Relaxed structures from a DFT study of the etch step (*CH2)(*O)2SiF + CH3F(g) → (*O)2SiF2 + *CH2(CH3) (CH3F breaking the Si-C back bond; CH2 in place of one of the site's O neighbours) on α-cristobalite SiO2(101) with 4.9 single silanols per nm²

They can include metastable forms and reference structures, such as a clean host or a free molecule. Learned potentials proposed many of the starting structures, and made any amorphous part.

A slab (CFH17O62Si32), relaxed in r2SCAN+rVV10 with the first 40 atoms held:
113
Lattice="12.8567 0 0 -2.0524 12.6918 0 0 0 20" pbc="T T F"
H 7.08 2.814 6
H 3.353 5.987 6
H -0.375 9.16 6
H 8.755 12.333 6
H 1.73 0.184 6.474
H 10.859 3.357 6.474
H 7.132 6.53 6.474
H 3.405 9.703 6.474
O 5.86 1.102 7.332
O 2.133 4.275 7.332
O 11.262 7.448 7.332
O 7.535 10.621 7.332
Si 6.589 2.542 7.355
Si 2.862 5.715 7.355
Si -0.866 8.888 7.355
Si 8.264 12.061 7.355
Si 2.254 0.295 7.843
O 9.267 0.518 7.774
Si 11.383 3.467 7.843
O 5.539 3.691 7.774
Si 7.656 6.64 7.843
O 1.812 6.864 7.774
Si 3.929 9.813 7.843
O 10.941 10.037 7.774
O 0 2.816 7.898
O 9.129 5.989 7.898
O 5.402 9.162 7.898
O 1.675 12.335 7.898
Si 5.232 0.017 8.345
O 2.383 1.84 8.29
Si 1.505 3.19 8.345
O 11.512 5.013 8.29
Si 10.634 6.363 8.345
O 7.785 8.186 8.29
Si 6.907 9.536 8.345
O 4.058 11.358 8.29
O 7.806 2.577 8.414
O 4.078 5.75 8.414
O 0.351 8.923 8.414
O 9.481 12.096 8.414
Si 9.102 1.716 8.86
O 10.407 2.67 8.864
Si 5.378 4.89 8.853
O 6.678 5.849 8.863
Si 1.649 8.064 8.853
O 2.953 9.02 8.865
Si 10.779 11.239 8.852
O -0.774 12.192 8.864
O 5.244 0.651 9.825
O 1.557 3.868 9.806
O 10.67 7.029 9.812
O 6.898 10.163 9.834
O 5.205 4.293 10.346
O 8.898 1.148 10.366
O 1.45 7.494 10.352
O 10.574 10.678 10.353
Si 4.543 0.399 11.249
O 0.168 2.179 11.205
O 9.136 5.441 11.209
Si 9.983 6.818 11.249
O 1.709 11.672 11.223
Si 0.902 3.619 11.251
O 5.495 8.504 11.315
Si 6.252 9.933 11.293
O 3.529 1.612 11.573
O -0.146 4.799 11.586
O 9.008 8.057 11.58
O 5.225 11.137 11.633
Si 9.451 1.421 11.875
Si 5.689 4.494 11.881
Si 1.934 7.688 11.887
Si 11.069 10.889 11.881
O 10.936 0.792 12.034
O 9.618 3.021 12.12
O 7.172 3.897 12.127
O 3.401 7.061 12.107
O -0.335 10.225 12.1
O -1.612 12.453 12.249
Si 12.474 1.148 12.33
Si 8.712 4.341 12.324
O 5.78 6.059 12.253
O 2.053 9.254 12.272
O 5.69 0.414 12.39
O 2.062 3.657 12.38
O 11.14 6.781 12.38
Si 4.942 7.431 12.409
O 7.427 10.002 12.404
Si 1.203 10.622 12.358
Si 3.347 2.736 12.73
Si -0.396 5.917 12.734
O 4.657 3.678 12.827
O 0.875 6.912 12.836
Si 8.752 9.143 12.755
Si 4.943 12.235 12.788
O 10.008 10.159 12.858
C 8.394 0.65 13.189
H 9.082 0.104 13.843
H 7.966 1.457 13.795
O -0.197 1.84 13.798
O 8.948 4.974 13.808
O 1.394 11.327 13.818
O 5.076 8.03 13.904
O 2.975 2 14.136
H 9.864 4.961 14.123
O -0.76 5.18 14.142
F 4.508 11.435 14.103
H 0.7 1.801 14.159
H 5.961 8.205 14.243
O 8.422 8.398 14.161
H 3.3 1.1 14.259
H -0.399 4.298 14.284
H 8.776 7.514 14.303
H 2.219 11.124 14.273

A slab (CFH17O62Si32), relaxed in r2SCAN+rVV10 with the first 40 atoms held:
113
Lattice="12.8567 0 0 -2.0524 12.6918 0 0 0 25" pbc="T T F"
H 7.08 2.814 6
H 3.353 5.987 6
H -0.375 9.16 6
H 8.755 12.333 6
H 1.73 0.184 6.474
H 10.859 3.357 6.474
H 7.132 6.53 6.474
H 3.405 9.703 6.474
O 5.86 1.102 7.332
O 2.133 4.275 7.332
O 11.262 7.448 7.332
O 7.535 10.621 7.332
Si 6.589 2.542 7.355
Si 2.862 5.715 7.355
Si -0.866 8.888 7.355
Si 8.264 12.061 7.355
Si 2.254 0.295 7.843
O 9.267 0.518 7.774
Si 11.383 3.467 7.843
O 5.539 3.691 7.774
Si 7.656 6.64 7.843
O 1.812 6.864 7.774
Si 3.929 9.813 7.843
O 10.941 10.037 7.774
O 0 2.816 7.898
O 9.129 5.989 7.898
O 5.402 9.162 7.898
O 1.675 12.335 7.898
Si 5.232 0.017 8.345
O 2.383 1.84 8.29
Si 1.505 3.19 8.345
O 11.512 5.013 8.29
Si 10.634 6.363 8.345
O 7.785 8.186 8.29
Si 6.907 9.536 8.345
O 4.058 11.358 8.29
O 7.806 2.577 8.414
O 4.078 5.75 8.414
O 0.351 8.923 8.414
O 9.481 12.096 8.414
Si 9.102 1.715 8.86
O 10.407 2.67 8.863
Si 5.378 4.89 8.853
O 6.678 5.849 8.862
Si 1.649 8.064 8.853
O 2.953 9.02 8.865
Si 10.779 11.239 8.851
O -0.774 12.192 8.864
O 5.244 0.65 9.826
O 1.557 3.869 9.806
O 10.67 7.029 9.812
O 6.9 10.164 9.834
O 5.205 4.294 10.347
O 8.899 1.146 10.365
O 1.45 7.493 10.351
O 10.574 10.675 10.352
O 0.173 2.178 11.207
O 9.141 5.437 11.211
O 1.71 11.673 11.226
Si 4.546 0.398 11.252
Si 0.905 3.619 11.252
Si 9.986 6.816 11.251
O 5.501 8.502 11.315
Si 6.255 9.932 11.293
O 3.533 1.613 11.577
O -0.144 4.797 11.59
O 9.009 8.053 11.585
O 5.226 11.133 11.634
Si 9.455 1.417 11.874
Si 5.693 4.494 11.88
Si 1.938 7.686 11.884
Si 11.073 10.885 11.877
O 10.941 0.789 12.028
O 9.621 3.016 12.119
O 7.176 3.894 12.123
O 3.405 7.057 12.1
O -0.332 10.219 12.092
O -1.606 12.449 12.244
Si 12.479 1.143 12.328
Si 8.716 4.336 12.324
O 5.785 6.057 12.254
O 2.059 9.252 12.27
O 5.694 0.412 12.392
O 2.066 3.658 12.38
O 11.144 6.781 12.381
Si 4.944 7.429 12.406
O 7.43 10.003 12.403
Si 1.205 10.617 12.357
Si 3.351 2.738 12.732
Si -0.392 5.918 12.736
O 4.662 3.679 12.829
O 0.88 6.911 12.836
Si 8.755 9.144 12.757
Si 4.947 12.232 12.79
O 10.012 10.157 12.857
C 8.401 0.643 13.188
H 9.09 0.09 13.836
H 7.98 1.448 13.801
O -0.194 1.829 13.799
O 8.948 4.964 13.81
O 1.391 11.318 13.819
O 5.071 8.029 13.902
O 2.976 2.006 14.139
H 9.863 4.951 14.127
O -0.756 5.187 14.146
F 4.514 11.432 14.105
H 0.703 1.791 14.16
H 5.954 8.206 14.245
O 8.423 8.404 14.165
H 3.315 1.114 14.273
H -0.381 4.313 14.301
H 8.789 7.528 14.318
H 2.202 11.095 14.289

A slab (C2F2H20O62Si32), relaxed in r2SCAN+rVV10 with the first 40 atoms held:
118
Lattice="12.8567 0 0 -2.0524 12.6918 0 0 0 25" pbc="T T F"
H 7.08 2.814 6
H 3.353 5.987 6
H -0.375 9.16 6
H 8.755 12.333 6
H 1.73 0.184 6.474
H 10.859 3.357 6.474
H 7.132 6.53 6.474
H 3.405 9.703 6.474
O 5.86 1.102 7.332
O 2.133 4.275 7.332
O 11.262 7.448 7.332
O 7.535 10.621 7.332
Si 6.589 2.542 7.355
Si 2.862 5.715 7.355
Si -0.866 8.888 7.355
Si 8.264 12.061 7.355
Si 2.254 0.295 7.843
O 9.267 0.518 7.774
Si 11.383 3.467 7.843
O 5.539 3.691 7.774
Si 7.656 6.64 7.843
O 1.812 6.864 7.774
Si 3.929 9.813 7.843
O 10.941 10.037 7.774
O 0 2.816 7.898
O 9.129 5.989 7.898
O 5.402 9.162 7.898
O 1.675 12.335 7.898
Si 5.232 0.017 8.345
O 2.383 1.84 8.29
Si 1.505 3.19 8.345
O 11.512 5.013 8.29
Si 10.634 6.363 8.345
O 7.785 8.186 8.29
Si 6.907 9.536 8.345
O 4.058 11.358 8.29
O 7.806 2.577 8.414
O 4.078 5.75 8.414
O 0.351 8.923 8.414
O 9.481 12.096 8.414
Si 9.103 1.715 8.857
O 10.407 2.672 8.863
Si 5.378 4.89 8.853
O 6.678 5.849 8.863
Si 1.65 8.064 8.853
O 2.953 9.02 8.864
Si 10.779 11.238 8.85
O -0.774 12.192 8.864
O 5.224 0.648 9.832
O 1.555 3.887 9.795
O 10.669 7.027 9.814
O 6.906 10.166 9.832
O 5.214 4.291 10.348
O 1.456 7.481 10.347
O 10.569 10.668 10.346
O 8.911 1.136 10.36
O 0.211 2.179 11.203
Si 0.913 3.634 11.243
O 9.148 5.444 11.229
Si 4.558 0.412 11.28
Si 9.993 6.822 11.257
O 5.51 8.508 11.318
Si 6.264 9.937 11.292
O 1.743 11.678 11.287
O 3.55 1.624 11.63
O -0.153 4.796 11.586
O 9.018 8.059 11.595
O 5.237 11.141 11.629
Si 9.491 1.41 11.858
Si 5.713 4.497 11.876
Si 1.953 7.678 11.877
Si 11.093 10.877 11.863
O 10.979 0.79 12.007
O 9.641 3.011 12.098
O 7.191 3.887 12.129
O 3.42 7.045 12.089
O -0.319 10.19 12.055
O 5.811 6.063 12.241
O -1.572 12.441 12.218
Si 12.519 1.136 12.317
Si 8.733 4.325 12.326
O 2.078 9.243 12.253
O 5.736 0.443 12.395
O 2.087 3.704 12.352
O 11.153 6.789 12.385
Si 4.957 7.426 12.401
O 7.441 10.013 12.401
Si 1.207 10.597 12.381
Si -0.383 5.92 12.732
Si 3.352 2.781 12.752
O 4.687 3.694 12.843
O 0.896 6.901 12.83
Si 8.768 9.16 12.758
Si 4.977 12.242 12.783
O 10.028 10.167 12.855
C 8.453 0.628 13.18
H 9.145 0.051 13.802
H 8.065 1.434 13.812
O -0.153 1.809 13.791
O 8.97 4.917 13.827
O 5.083 8.013 13.902
O 1.291 11.228 13.869
H 0.75 1.78 14.143
H 9.892 4.929 14.122
O -0.751 5.19 14.144
F 4.553 11.451 14.106
O 2.92 2.148 14.182
H 5.967 8.202 14.237
O 8.428 8.435 14.173
H -0.348 4.331 14.313
H 2.148 11.297 14.301
H 8.851 7.594 14.366
H 3.453 1.448 14.586
H 5.917 2.071 14.934
F 4.701 0.556 15.525
C 5.77 1.429 15.803
H 6.649 0.818 15.998
H 5.499 2.02 16.676

A slab (C2F2H20O62Si32), relaxed in r2SCAN+rVV10 with the first 40 atoms held:
118
Lattice="12.8567 0 0 -2.0524 12.6918 0 0 0 25" pbc="T T F"
H 7.08 2.814 6
H 3.353 5.987 6
H -0.375 9.16 6
H 8.755 12.333 6
H 1.73 0.184 6.474
H 10.859 3.357 6.474
H 7.132 6.53 6.474
H 3.405 9.703 6.474
O 5.86 1.102 7.332
O 2.133 4.275 7.332
O 11.262 7.448 7.332
O 7.535 10.621 7.332
Si 6.589 2.542 7.355
Si 2.862 5.715 7.355
Si -0.866 8.888 7.355
Si 8.264 12.061 7.355
Si 2.254 0.295 7.843
O 9.267 0.518 7.774
Si 11.383 3.467 7.843
O 5.539 3.691 7.774
Si 7.656 6.64 7.843
O 1.812 6.864 7.774
Si 3.929 9.813 7.843
O 10.941 10.037 7.774
O 0 2.816 7.898
O 9.129 5.989 7.898
O 5.402 9.162 7.898
O 1.675 12.335 7.898
Si 5.232 0.017 8.345
O 2.383 1.84 8.29
Si 1.505 3.19 8.345
O 11.512 5.013 8.29
Si 10.634 6.363 8.345
O 7.785 8.186 8.29
Si 6.907 9.536 8.345
O 4.058 11.358 8.29
O 7.806 2.577 8.414
O 4.078 5.75 8.414
O 0.351 8.923 8.414
O 9.481 12.096 8.414
Si 5.379 4.893 8.85
Si 1.648 8.065 8.85
Si 10.777 11.238 8.846
Si 9.102 1.713 8.861
O 10.406 2.67 8.862
O 6.679 5.85 8.864
O 2.953 9.019 8.866
O -0.773 12.189 8.864
O 5.23 0.63 9.84
O 1.57 3.87 9.805
O 10.654 7.02 9.819
O 6.941 10.164 9.829
O 5.203 4.317 10.35
O 1.438 7.493 10.346
O 10.552 10.658 10.333
O 8.911 1.126 10.361
O 0.213 2.147 11.188
Si 4.588 0.388 11.3
Si 0.928 3.594 11.251
O 9.186 5.427 11.28
Si 10.016 6.814 11.284
O 5.509 8.508 11.283
Si 6.299 9.923 11.282
O 1.744 11.667 11.3
O -0.133 4.758 11.6
O 9.036 8.041 11.643
O 5.271 11.125 11.61
O 3.593 1.609 11.654
Si -1.75 10.854 11.839
Si 9.495 1.382 11.862
Si 5.722 4.507 11.87
Si 1.959 7.655 11.868
O 10.987 0.755 11.991
O 3.438 7.03 12.026
O -0.312 10.136 11.983
O 9.646 2.982 12.105
O 7.191 3.869 12.082
O -1.541 12.415 12.198
Si 12.527 1.099 12.298
Si 8.732 4.291 12.339
O 5.83 6.067 12.279
O 2.077 9.211 12.305
O 5.763 0.383 12.409
O 2.084 3.633 12.38
O 11.206 6.779 12.378
Si 4.967 7.426 12.364
O 7.454 9.965 12.41
Si 1.199 10.571 12.358
Si -0.356 5.886 12.743
Si 3.39 2.766 12.774
O 4.693 3.722 12.84
O 0.937 6.858 12.837
Si 8.805 9.154 12.803
Si 5.007 12.196 12.796
O 10.059 10.17 12.858
C 8.47 0.596 13.192
H 9.171 0.031 13.816
H 8.064 1.392 13.826
O -0.151 1.767 13.777
O 1.321 11.276 13.815
O 8.86 4.821 13.869
O 5.186 8.001 13.871
H 4.871 8.888 14.073
F 4.646 11.311 14.08
H 0.734 1.697 14.162
O 3.042 2.143 14.231
H 9.744 5.041 14.189
O -0.707 5.168 14.161
H -0.384 4.27 14.286
O 8.66 8.506 14.275
H 7.845 8.03 14.46
H 1.267 10.727 14.599
H 3.762 1.669 14.669
H 6.819 3.305 14.87
F 5.652 1.675 15.214
C 6.129 2.933 15.626
H 5.277 3.605 15.721
H 6.633 2.8 16.581

A slab (C2F2H20O62Si32), relaxed in r2SCAN+rVV10 with the first 40 atoms held:
118
Lattice="12.8567 0 0 -2.0524 12.6918 0 0 0 25" pbc="T T F"
H 7.08 2.814 6
H 3.353 5.987 6
H -0.375 9.16 6
H 8.755 12.333 6
H 1.73 0.184 6.474
H 10.859 3.357 6.474
H 7.132 6.53 6.474
H 3.405 9.703 6.474
O 5.86 1.102 7.332
O 2.133 4.275 7.332
O 11.262 7.448 7.332
O 7.535 10.621 7.332
Si 6.589 2.542 7.355
Si 2.862 5.715 7.355
Si -0.866 8.888 7.355
Si 8.264 12.061 7.355
Si 2.254 0.295 7.843
O 9.267 0.518 7.774
Si 11.383 3.467 7.843
O 5.539 3.691 7.774
Si 7.656 6.64 7.843
O 1.812 6.864 7.774
Si 3.929 9.813 7.843
O 10.941 10.037 7.774
O 0 2.816 7.898
O 9.129 5.989 7.898
O 5.402 9.162 7.898
O 1.675 12.335 7.898
Si 5.232 0.017 8.345
O 2.383 1.84 8.29
Si 1.505 3.19 8.345
O 11.512 5.013 8.29
Si 10.634 6.363 8.345
O 7.785 8.186 8.29
Si 6.907 9.536 8.345
O 4.058 11.358 8.29
O 7.806 2.577 8.414
O 4.078 5.75 8.414
O 0.351 8.923 8.414
O 9.481 12.096 8.414
Si 5.378 4.894 8.848
Si 1.65 8.066 8.847
Si 10.776 11.236 8.849
Si 9.101 1.714 8.862
O 10.406 2.67 8.865
O 6.68 5.848 8.864
O 2.954 9.021 8.865
O -0.774 12.188 8.865
O 5.238 0.632 9.838
O 1.538 3.856 9.815
O 10.691 7.012 9.818
O 6.945 10.173 9.825
O 1.459 7.491 10.342
O 10.549 10.646 10.335
O 8.893 1.15 10.368
O 5.186 4.331 10.351
Si 4.588 0.391 11.294
O 0.237 2.141 11.268
Si 0.933 3.599 11.286
O 9.2 5.409 11.251
Si 10.05 6.787 11.273
O 5.543 8.483 11.26
Si 6.306 9.911 11.274
O 1.726 11.681 11.285
O 9.053 8.012 11.601
O 5.266 11.095 11.617
O 3.611 1.621 11.653
O -0.124 4.763 11.655
Si 11.102 10.825 11.845
O 10.975 0.734 11.948
Si 9.487 1.37 11.871
Si 5.731 4.5 11.864
Si 1.982 7.675 11.86
O 7.204 3.857 12.026
O 3.46 7.046 12.035
O -0.307 10.122 11.98
O 9.633 2.963 12.178
O -1.569 12.383 12.217
Si 12.503 1.071 12.332
Si 8.736 4.291 12.323
O 5.853 6.058 12.295
O 2.108 9.238 12.274
Si 1.201 10.579 12.344
O 5.763 0.361 12.406
O 2.124 3.658 12.377
O 11.206 6.747 12.396
Si 4.994 7.422 12.358
O 7.469 9.953 12.397
Si 3.408 2.771 12.78
Si -0.316 5.91 12.793
O 0.955 6.908 12.835
Si 8.8 9.105 12.767
Si 5 12.171 12.8
O 4.725 3.713 12.851
O 10.07 10.098 12.863
C 8.472 0.557 13.195
O 12.573 1.671 13.838
O 8.949 4.832 13.845
O 1.324 11.281 13.803
H 7.128 12.67 13.798
H 8.081 1.342 13.851
O 5.235 8.031 13.855
H 8.819 5.768 14.032
H 4.826 8.878 14.062
F 4.635 11.285 14.084
H 0.59 1.812 14.22
O 3.062 2.139 14.231
O 8.551 8.343 14.184
O -0.449 5.288 14.276
H 11.692 4.665 14.429
H 7.625 8.298 14.448
H 3.754 1.604 14.639
H 1.237 10.737 14.587
H 6.774 3.223 14.854
F 5.671 1.555 15.205
C 6.134 2.811 15.633
H 5.271 3.455 15.792
H 6.691 2.663 16.557

A slab (C2F2H20O62Si32), relaxed in r2SCAN+rVV10 with the first 40 atoms held:
118
Lattice="12.8567 0 0 -2.0524 12.6918 0 0 0 25" pbc="T T F"
H 7.08 2.814 6
H 3.353 5.987 6
H -0.375 9.16 6
H 8.755 12.333 6
H 1.73 0.184 6.474
H 10.859 3.357 6.474
H 7.132 6.53 6.474
H 3.405 9.703 6.474
O 5.86 1.102 7.332
O 2.133 4.275 7.332
O 11.262 7.448 7.332
O 7.535 10.621 7.332
Si 6.589 2.542 7.355
Si 2.862 5.715 7.355
Si -0.866 8.888 7.355
Si 8.264 12.061 7.355
Si 2.254 0.295 7.843
O 9.267 0.518 7.774
Si 11.383 3.467 7.843
O 5.539 3.691 7.774
Si 7.656 6.64 7.843
O 1.812 6.864 7.774
Si 3.929 9.813 7.843
O 10.941 10.037 7.774
O 0 2.816 7.898
O 9.129 5.989 7.898
O 5.402 9.162 7.898
O 1.675 12.335 7.898
Si 5.232 0.017 8.345
O 2.383 1.84 8.29
Si 1.505 3.19 8.345
O 11.512 5.013 8.29
Si 10.634 6.363 8.345
O 7.785 8.186 8.29
Si 6.907 9.536 8.345
O 4.058 11.358 8.29
O 7.806 2.577 8.414
O 4.078 5.75 8.414
O 0.351 8.923 8.414
O 9.481 12.096 8.414
Si 10.779 11.238 8.848
Si 9.103 1.714 8.858
O 10.406 2.671 8.864
Si 5.377 4.891 8.854
O 6.679 5.848 8.864
Si 1.648 8.065 8.85
O 2.954 9.018 8.865
O -0.773 12.192 8.863
O 5.235 0.64 9.837
O 1.564 3.89 9.792
O 10.648 7.02 9.819
O 6.933 10.156 9.833
O 1.434 7.493 10.345
O 10.577 10.664 10.342
O 8.912 1.126 10.358
O 5.197 4.31 10.354
O 0.225 2.166 11.183
Si 0.926 3.621 11.24
Si 4.581 0.381 11.287
O 9.174 5.432 11.278
Si 10.008 6.818 11.284
O 5.518 8.485 11.297
Si 6.298 9.903 11.288
O 1.785 11.638 11.285
O -0.141 4.775 11.596
O 9.031 8.05 11.641
O 5.258 11.102 11.616
O 3.567 1.58 11.656
Si 9.505 1.389 11.853
Si 5.715 4.48 11.881
Si 1.957 7.657 11.867
Si -1.74 10.875 11.853
O 10.997 0.772 11.984
O 3.431 7.018 12.019
O -0.299 10.173 12.032
O 9.641 2.986 12.106
O 7.19 3.856 12.082
O -1.537 12.44 12.2
Si 12.536 1.124 12.298
O 2.105 3.677 12.344
Si 8.726 4.297 12.343
O 5.811 6.038 12.297
O 2.099 9.214 12.289
O 5.76 0.397 12.407
O 11.196 6.788 12.379
Si 4.958 7.403 12.373
O 7.45 9.967 12.416
Si 1.222 10.573 12.38
Si -0.364 5.9 12.745
Si 3.362 2.754 12.76
O 4.701 3.662 12.847
O 0.929 6.869 12.836
Si 8.81 9.163 12.804
Si 5.008 12.2 12.771
O 10.053 10.191 12.854
C 8.482 0.581 13.178
H 8.103 1.38 13.825
O -0.149 1.804 13.771
H 7.132 12.689 13.782
O 8.862 4.833 13.866
O 5.17 7.974 13.881
O 1.276 11.215 13.866
H 0.748 1.774 14.135
H 4.803 8.834 14.103
F 4.591 11.355 14.077
O 2.923 2.137 14.195
H 9.747 5.055 14.182
O -0.716 5.174 14.158
H -0.399 4.272 14.279
O 8.677 8.515 14.276
H 2.123 11.411 14.276
H 7.889 7.995 14.46
H 3.448 1.429 14.596
H 5.914 2.061 14.934
F 4.733 0.5 15.476
C 5.793 1.379 15.775
H 6.684 0.775 15.93
H 5.527 1.923 16.679

A slab (C2F2H20O62Si32), relaxed in r2SCAN+rVV10 with the first 40 atoms held:
118
Lattice="12.8567 0 0 -2.0524 12.6918 0 0 0 25" pbc="T T F"
H 7.08 2.814 6
H 3.353 5.987 6
H -0.375 9.16 6
H 8.755 12.333 6
H 1.73 0.184 6.474
H 10.859 3.357 6.474
H 7.132 6.53 6.474
H 3.405 9.703 6.474
O 5.86 1.102 7.332
O 2.133 4.275 7.332
O 11.262 7.448 7.332
O 7.535 10.621 7.332
Si 6.589 2.542 7.355
Si 2.862 5.715 7.355
Si -0.866 8.888 7.355
Si 8.264 12.061 7.355
Si 2.254 0.295 7.843
O 9.267 0.518 7.774
Si 11.383 3.467 7.843
O 5.539 3.691 7.774
Si 7.656 6.64 7.843
O 1.812 6.864 7.774
Si 3.929 9.813 7.843
O 10.941 10.037 7.774
O 0 2.816 7.898
O 9.129 5.989 7.898
O 5.402 9.162 7.898
O 1.675 12.335 7.898
Si 5.232 0.017 8.345
O 2.383 1.84 8.29
Si 1.505 3.19 8.345
O 11.512 5.013 8.29
Si 10.634 6.363 8.345
O 7.785 8.186 8.29
Si 6.907 9.536 8.345
O 4.058 11.358 8.29
O 7.806 2.577 8.414
O 4.078 5.75 8.414
O 0.351 8.923 8.414
O 9.481 12.096 8.414
Si 10.767 11.238 8.85
Si 9.107 1.718 8.855
O 10.41 2.674 8.853
Si 5.376 4.89 8.853
O 6.675 5.849 8.86
Si 1.647 8.055 8.853
O 2.948 9.021 8.869
O -0.771 12.177 8.866
O 1.623 3.929 9.771
O 10.732 7.059 9.792
O 5.241 0.533 9.891
O 6.861 10.155 9.851
O 5.21 4.275 10.342
O 1.463 7.398 10.32
O 10.43 10.719 10.34
O 8.958 1.183 10.372
O 0.519 2.074 11.139
O 9.052 5.583 11.12
Si 1.06 3.589 11.23
Si 10.039 6.854 11.221
O 1.601 11.568 11.233
Si 4.517 0.244 11.306
O 5.553 8.391 11.285
Si 6.276 9.836 11.319
O -0.113 4.627 11.609
O 9.158 8.143 11.582
O 3.597 1.519 11.656
O 11.148 0.938 11.848
Si 9.672 1.606 11.781
Si 10.999 10.858 11.844
O 5.224 10.974 11.809
O 9.833 3.226 11.873
Si 5.769 4.427 11.856
Si 1.914 7.574 11.865
O -0.478 10.035 11.867
O 7.275 3.86 12.016
O 3.419 7.047 12.107
Si 8.784 4.407 12.198
O 1.871 9.132 12.24
O -1.514 12.384 12.246
Si -0.178 1.136 12.257
O 2.247 3.706 12.325
O 5.802 5.977 12.284
O 11.18 6.657 12.347
Si 1.006 10.481 12.293
Si 4.972 7.356 12.403
O 7.436 9.914 12.433
O 5.576 0.071 12.548
Si 3.448 2.708 12.746
Si -0.381 5.767 12.726
O 4.818 3.554 12.837
O 0.912 6.73 12.818
Si 8.795 9.134 12.801
O 9.969 10.237 12.924
H 7.707 1.226 13.136
Si 4.396 11.511 13.067
C 8.769 0.991 13.228
H 6.839 12.599 13.178
F 3.486 10.365 13.647
O -0.024 1.866 13.713
O 9.002 4.996 13.705
O 0.958 11.177 13.769
O 5.148 7.979 13.886
H 9.911 4.941 14.039
H 0.869 1.841 14.092
O -0.777 5.049 14.135
O 2.985 2.064 14.173
H -0.471 4.14 14.247
H 6.043 8.04 14.241
O 8.504 8.317 14.172
H 8.845 7.419 14.253
H 3.346 1.2 14.393
H 1.496 10.748 14.438
F 5.18 11.863 14.383
C 9.311 1.489 14.572
H 10.385 1.31 14.664
H 9.14 2.56 14.697
H 8.818 0.976 15.398

A slab (C2F2H20O62Si32), relaxed in r2SCAN+rVV10 with the first 40 atoms held:
118
Lattice="12.8567 0 0 -2.0524 12.6918 0 0 0 25" pbc="T T F"
H 7.08 2.814 6
H 3.353 5.987 6
H -0.375 9.16 6
H 8.755 12.333 6
H 1.73 0.184 6.474
H 10.859 3.357 6.474
H 7.132 6.53 6.474
H 3.405 9.703 6.474
O 5.86 1.102 7.332
O 2.133 4.275 7.332
O 11.262 7.448 7.332
O 7.535 10.621 7.332
Si 6.589 2.542 7.355
Si 2.862 5.715 7.355
Si -0.866 8.888 7.355
Si 8.264 12.061 7.355
Si 2.254 0.295 7.843
O 9.267 0.518 7.774
Si 11.383 3.467 7.843
O 5.539 3.691 7.774
Si 7.656 6.64 7.843
O 1.812 6.864 7.774
Si 3.929 9.813 7.843
O 10.941 10.037 7.774
O 0 2.816 7.898
O 9.129 5.989 7.898
O 5.402 9.162 7.898
O 1.675 12.335 7.898
Si 5.232 0.017 8.345
O 2.383 1.84 8.29
Si 1.505 3.19 8.345
O 11.512 5.013 8.29
Si 10.634 6.363 8.345
O 7.785 8.186 8.29
Si 6.907 9.536 8.345
O 4.058 11.358 8.29
O 7.806 2.577 8.414
O 4.078 5.75 8.414
O 0.351 8.923 8.414
O 9.481 12.096 8.414
Si 10.767 11.24 8.846
Si 9.107 1.718 8.857
O 10.41 2.674 8.854
Si 5.377 4.891 8.851
O 6.676 5.849 8.861
Si 1.647 8.054 8.856
O 2.948 9.019 8.869
O -0.77 12.177 8.868
O 1.616 3.914 9.779
O 10.739 7.064 9.788
O 5.236 0.542 9.887
O 6.869 10.154 9.85
O 5.212 4.276 10.34
O 1.46 7.397 10.321
O 10.417 10.729 10.339
O 8.966 1.178 10.375
O 0.54 2.028 11.148
O 9.085 5.549 11.098
Si 1.06 3.554 11.236
Si 10.053 6.833 11.215
Si 4.544 0.237 11.317
O 5.562 8.391 11.286
Si 6.286 9.836 11.322
O 1.682 11.527 11.256
O -0.127 4.57 11.625
O 9.151 8.105 11.585
O 3.593 1.49 11.683
Si 9.676 1.584 11.79
O -0.462 10.038 11.831
Si 11.001 10.831 11.834
O 5.248 10.982 11.81
O 11.155 0.918 11.857
O 9.84 3.203 11.899
Si 5.78 4.427 11.851
Si 1.914 7.553 11.87
O 7.285 3.859 12.007
O 3.426 7.039 12.089
Si 8.796 4.394 12.194
Si -0.173 1.113 12.273
O 2.246 3.674 12.33
O 5.809 5.975 12.287
O 11.198 6.639 12.336
O 1.841 9.096 12.278
Si 1.02 10.467 12.31
O -1.522 12.348 12.305
Si 4.974 7.356 12.4
O 7.456 9.902 12.429
O 5.629 0.111 12.539
Si -0.378 5.732 12.726
Si 3.464 2.7 12.753
O 4.836 3.542 12.827
O 0.931 6.669 12.807
Si 8.8 9.101 12.802
O 9.994 10.187 12.923
Si 4.397 11.514 13.06
C 8.777 0.966 13.239
H 7.716 1.204 13.151
H 6.843 12.575 13.196
F 3.432 10.394 13.571
O -0.014 1.849 13.726
O 9.007 5.009 13.693
O 0.943 11.164 13.783
O 5.137 7.981 13.882
H 9.913 4.952 14.034
H 0.082 11.525 14.005
H 0.884 1.859 14.094
O -0.793 5.035 14.14
O 3.008 2.107 14.206
H 8.814 7.376 14.238
O 8.509 8.289 14.175
H -0.483 4.131 14.273
H 6.025 8.042 14.251
F 5.177 11.822 14.388
H 3.572 1.445 14.616
C 9.324 1.471 14.579
H 10.395 1.282 14.674
H 9.164 2.544 14.696
H 8.822 0.97 15.408
